Relaxed structures from a DFT study of these cases:
- a single Ru adatom on Cu(100)
- a 2-atom Ru cluster on Cu(100)
- a 3-atom Ru cluster on Cu(100)
- a 4-atom Ru cluster on Cu(100)
- a 5-atom Ru cluster on Cu(100)
- a 6-atom Ru cluster on Cu(100)

They can include metastable forms and reference structures, such as a clean host or a free molecule. Learned potentials proposed many of the starting structures, and made any amorphous part.

A slab (Cu80Ru6, net moment 3.3 μB), relaxed in RPBE with the first 32 atoms held:
86
Lattice="10.3891 0 0 0 10.3891 0 0 0 26.409" pbc="T T F"
Cu 0 0 2.063
Cu 2.598 0 2.063
Cu 5.194 0 2.063
Cu 7.792 0 2.063
Cu 0 2.598 2.063
Cu 2.598 2.598 2.063
Cu 5.194 2.598 2.063
Cu 7.792 2.598 2.063
Cu 0 5.194 2.063
Cu 2.598 5.194 2.063
Cu 5.194 5.194 2.063
Cu 7.792 5.194 2.063
Cu 0 7.792 2.063
Cu 2.598 7.792 2.063
Cu 5.194 7.792 2.063
Cu 7.792 7.792 2.063
Cu 1.299 1.299 3.9
Cu 3.896 1.299 3.9
Cu 6.493 1.299 3.9
Cu 9.091 1.299 3.9
Cu 1.299 3.896 3.9
Cu 3.896 3.896 3.9
Cu 6.493 3.896 3.9
Cu 9.091 3.896 3.9
Cu 1.299 6.493 3.9
Cu 3.896 6.493 3.9
Cu 6.493 6.493 3.9
Cu 9.091 6.493 3.9
Cu 1.299 9.091 3.9
Cu 3.896 9.091 3.9
Cu 6.493 9.091 3.9
Cu 9.091 9.091 3.9
Cu 0 2.592 5.738
Cu 2.579 2.586 5.727
Cu 5.194 2.585 5.735
Cu 7.81 2.586 5.727
Cu 0 5.201 5.738
Cu 2.579 5.206 5.727
Cu 5.194 5.207 5.735
Cu 7.81 5.206 5.727
Cu 2.585 7.811 5.742
Cu 5.195 7.811 5.733
Cu 7.804 7.811 5.742
Cu 2.586 10.371 5.742
Cu 5.195 10.37 5.733
Cu 7.804 10.37 5.742
Cu 0 7.805 5.756
Cu 0 10.376 5.756
Cu 3.873 1.26 7.524
Cu 6.516 1.26 7.524
Cu 3.862 3.896 7.506
Cu 6.526 3.896 7.506
Cu 3.873 6.532 7.524
Cu 6.516 6.532 7.524
Cu 1.302 1.28 7.591
Cu 9.088 1.28 7.591
Cu 1.301 3.897 7.572
Cu 9.088 3.896 7.571
Cu 1.302 6.512 7.592
Cu 9.088 6.512 7.591
Cu 1.329 9.091 7.648
Cu 3.906 9.091 7.629
Cu 6.484 9.091 7.629
Cu 9.062 9.091 7.648
Cu 5.194 2.547 9.177
Cu 5.194 5.245 9.177
Cu 0 2.598 9.344
Cu 10.387 5.195 9.346
Cu 0.001 0.004 9.388
Cu 2.545 2.579 9.392
Cu 7.844 2.578 9.39
Cu 2.544 5.213 9.392
Cu 7.844 5.213 9.39
Cu 0.001 7.789 9.388
Cu 2.626 0.016 9.492
Cu 7.764 0.016 9.492
Cu 2.627 7.776 9.493
Cu 5.196 7.817 9.471
Cu 7.765 7.776 9.492
Cu 5.195 10.364 9.471
Ru 4.009 3.897 11.048
Ru 6.382 3.896 11.047
Ru 4.014 1.493 11.312
Ru 6.375 1.493 11.312
Ru 4.016 6.3 11.313
Ru 6.377 6.299 11.311

A slab (Cu80Ru6, net moment 2.7 μB), relaxed in PBEsol with the first 32 atoms held:
86
Lattice="10.08 0 0 0 10.08 0 0 0 25.623" pbc="T T F"
Cu 0 0 2.002
Cu 2.52 0 2.002
Cu 5.04 0 2.002
Cu 7.56 0 2.002
Cu 0 2.52 2.002
Cu 2.52 2.52 2.002
Cu 5.04 2.52 2.002
Cu 7.56 2.52 2.002
Cu 0 5.04 2.002
Cu 2.52 5.04 2.002
Cu 5.04 5.04 2.002
Cu 7.56 5.04 2.002
Cu 0 7.56 2.002
Cu 2.52 7.56 2.002
Cu 5.04 7.56 2.002
Cu 7.56 7.56 2.002
Cu 1.26 1.26 3.783
Cu 3.78 1.26 3.783
Cu 6.3 1.26 3.783
Cu 8.82 1.26 3.783
Cu 1.26 3.78 3.783
Cu 3.78 3.78 3.783
Cu 6.3 3.78 3.783
Cu 8.82 3.78 3.783
Cu 1.26 6.3 3.783
Cu 3.78 6.3 3.783
Cu 6.3 6.3 3.783
Cu 8.82 6.3 3.783
Cu 1.26 8.82 3.783
Cu 3.78 8.82 3.783
Cu 6.3 8.82 3.783
Cu 8.82 8.82 3.783
Cu 0 2.515 5.568
Cu 2.505 2.51 5.56
Cu 5.041 2.51 5.57
Cu 7.576 2.51 5.56
Cu 0 5.045 5.569
Cu 7.576 5.05 5.561
Cu 2.505 5.05 5.56
Cu 5.041 5.05 5.57
Cu -0.001 7.57 5.582
Cu 2.508 7.576 5.569
Cu 5.04 7.576 5.565
Cu 7.571 7.576 5.57
Cu -0.001 10.07 5.582
Cu 2.508 10.064 5.569
Cu 5.04 10.065 5.565
Cu 7.571 10.065 5.57
Cu 3.755 1.223 7.308
Cu 6.326 1.223 7.311
Cu 1.258 3.78 7.346
Cu 3.748 3.781 7.296
Cu 6.335 3.78 7.299
Cu 3.755 6.337 7.309
Cu 6.326 6.337 7.31
Cu 1.259 1.241 7.365
Cu 8.821 1.242 7.368
Cu 8.822 3.779 7.35
Cu 1.259 6.319 7.365
Cu 8.82 6.318 7.367
Cu 1.278 8.82 7.41
Cu 3.781 8.82 7.389
Cu 6.297 8.82 7.389
Cu 8.799 8.82 7.411
Cu 5.04 2.467 8.921
Cu 5.04 5.093 8.921
Cu 10.078 0.003 9.118
Cu 0.006 2.52 9.085
Cu 2.462 2.499 9.113
Cu 7.622 2.497 9.122
Cu 0 5.039 9.082
Cu 2.46 5.064 9.115
Cu 7.62 5.061 9.12
Cu -0.001 7.556 9.118
Cu 2.533 0.004 9.206
Cu 7.542 0.002 9.208
Cu 2.535 7.558 9.206
Cu 5.04 7.596 9.17
Cu 7.544 7.557 9.207
Cu 5.037 10.044 9.17
Ru 3.869 3.781 10.745
Ru 6.204 3.779 10.749
Ru 3.874 1.403 10.966
Ru 6.198 1.401 10.969
Ru 3.878 6.16 10.966
Ru 6.203 6.157 10.968

A slab (Cu80Ru6, net moment 1.3 μB), relaxed in RPBE with the first 32 atoms held:
86
Lattice="10.3891 0 0 0 10.3891 0 0 0 26.409" pbc="T T F"
Cu 0 0 2.063
Cu 2.598 0 2.063
Cu 5.194 0 2.063
Cu 7.792 0 2.063
Cu 0 2.598 2.063
Cu 2.598 2.598 2.063
Cu 5.194 2.598 2.063
Cu 7.792 2.598 2.063
Cu 0 5.194 2.063
Cu 2.598 5.194 2.063
Cu 5.194 5.194 2.063
Cu 7.792 5.194 2.063
Cu 0 7.792 2.063
Cu 2.598 7.792 2.063
Cu 5.194 7.792 2.063
Cu 7.792 7.792 2.063
Cu 1.299 1.299 3.9
Cu 3.896 1.299 3.9
Cu 6.493 1.299 3.9
Cu 9.091 1.299 3.9
Cu 1.299 3.896 3.9
Cu 3.896 3.896 3.9
Cu 6.493 3.896 3.9
Cu 9.091 3.896 3.9
Cu 1.299 6.493 3.9
Cu 3.896 6.493 3.9
Cu 6.493 6.493 3.9
Cu 9.091 6.493 3.9
Cu 1.299 9.091 3.9
Cu 3.896 9.091 3.9
Cu 6.493 9.091 3.9
Cu 9.091 9.091 3.9
Cu 0 2.598 5.739
Cu 2.59 2.598 5.742
Cu 5.195 2.597 5.748
Cu 7.8 2.598 5.742
Cu 0 5.198 5.744
Cu 2.587 5.202 5.732
Cu 5.195 5.203 5.732
Cu 7.802 5.202 5.732
Cu 0 7.792 5.736
Cu 2.583 7.792 5.733
Cu 5.195 7.792 5.726
Cu 7.806 7.792 5.733
Cu 0 10.386 5.743
Cu 2.587 10.382 5.732
Cu 5.195 10.381 5.732
Cu 7.802 10.382 5.732
Cu 3.875 1.27 7.547
Cu 6.514 1.27 7.547
Cu 3.875 3.925 7.547
Cu 6.514 3.925 7.547
Cu 1.302 1.294 7.588
Cu 9.088 1.293 7.588
Cu 1.302 3.901 7.588
Cu 9.088 3.901 7.588
Cu 1.299 6.489 7.592
Cu 3.882 6.498 7.56
Cu 6.507 6.498 7.56
Cu 9.09 6.489 7.593
Cu 1.299 9.095 7.592
Cu 3.882 9.086 7.56
Cu 6.507 9.086 7.56
Cu 9.09 9.095 7.592
Cu 5.195 2.597 9.17
Cu 5.195 7.792 9.334
Cu 0 0.005 9.37
Cu 0 2.597 9.356
Cu 2.553 2.597 9.391
Cu 7.836 2.597 9.391
Cu 0 5.19 9.37
Cu 2.592 5.21 9.441
Cu 7.797 5.21 9.441
Cu 5.195 5.317 9.364
Cu 0 7.792 9.354
Cu 2.604 7.792 9.361
Cu 7.785 7.792 9.361
Cu 5.195 10.267 9.363
Cu 2.593 10.374 9.441
Cu 7.797 10.374 9.441
Ru 4.02 1.363 11.189
Ru 6.37 1.363 11.189
Ru 4.019 3.832 11.189
Ru 6.37 3.832 11.188
Ru 4.047 2.598 13.233
Ru 6.342 2.598 13.233

A slab (Cu80Ru6), relaxed in PBEsol with the first 32 atoms held:
86
Lattice="10.08 0 0 0 10.08 0 0 0 25.623" pbc="T T F"
Cu 0 0 2.002
Cu 2.52 0 2.002
Cu 5.04 0 2.002
Cu 7.56 0 2.002
Cu 0 2.52 2.002
Cu 2.52 2.52 2.002
Cu 5.04 2.52 2.002
Cu 7.56 2.52 2.002
Cu 0 5.04 2.002
Cu 2.52 5.04 2.002
Cu 5.04 5.04 2.002
Cu 7.56 5.04 2.002
Cu 0 7.56 2.002
Cu 2.52 7.56 2.002
Cu 5.04 7.56 2.002
Cu 7.56 7.56 2.002
Cu 1.26 1.26 3.783
Cu 3.78 1.26 3.783
Cu 6.3 1.26 3.783
Cu 8.82 1.26 3.783
Cu 1.26 3.78 3.783
Cu 3.78 3.78 3.783
Cu 6.3 3.78 3.783
Cu 8.82 3.78 3.783
Cu 1.26 6.3 3.783
Cu 3.78 6.3 3.783
Cu 6.3 6.3 3.783
Cu 8.82 6.3 3.783
Cu 1.26 8.82 3.783
Cu 3.78 8.82 3.783
Cu 6.3 8.82 3.783
Cu 8.82 8.82 3.783
Cu 0 2.52 5.57
Cu 2.514 2.52 5.574
Cu 5.04 2.52 5.584
Cu 7.566 2.52 5.574
Cu 0 5.043 5.573
Cu 2.51 5.046 5.563
Cu 5.04 5.046 5.566
Cu 7.57 5.046 5.563
Cu 0 7.56 5.563
Cu 2.507 7.56 5.563
Cu 5.04 7.56 5.559
Cu 7.573 7.56 5.563
Cu 0 10.077 5.573
Cu 2.51 10.074 5.563
Cu 5.04 10.074 5.566
Cu 7.57 10.074 5.563
Cu 3.757 1.23 7.332
Cu 6.323 1.23 7.332
Cu 3.757 3.81 7.333
Cu 6.323 3.81 7.333
Cu 3.765 6.308 7.338
Cu 6.315 6.309 7.338
Cu 3.765 8.812 7.338
Cu 6.315 8.812 7.338
Cu 1.258 1.253 7.363
Cu 8.822 1.254 7.363
Cu 1.259 3.787 7.363
Cu 8.822 3.787 7.363
Cu 1.257 6.299 7.367
Cu 8.823 6.299 7.367
Cu 1.257 8.821 7.367
Cu 8.823 8.821 7.367
Cu 5.04 2.52 8.909
Cu 0 0.005 9.105
Cu 0 2.52 9.095
Cu 2.465 2.52 9.114
Cu 7.615 2.52 9.114
Cu 0 5.035 9.105
Cu 5.04 5.163 9.085
Cu 0 7.56 9.089
Cu 2.527 7.56 9.097
Cu 5.04 7.56 9.075
Cu 7.553 7.56 9.097
Cu 5.04 9.957 9.085
Cu 2.502 5.066 9.158
Cu 7.578 5.066 9.158
Cu 2.502 10.054 9.158
Cu 7.578 10.054 9.158
Ru 3.877 1.301 10.862
Ru 6.202 1.301 10.862
Ru 3.878 3.739 10.862
Ru 6.203 3.739 10.862
Ru 3.913 2.521 12.867
Ru 6.168 2.52 12.867
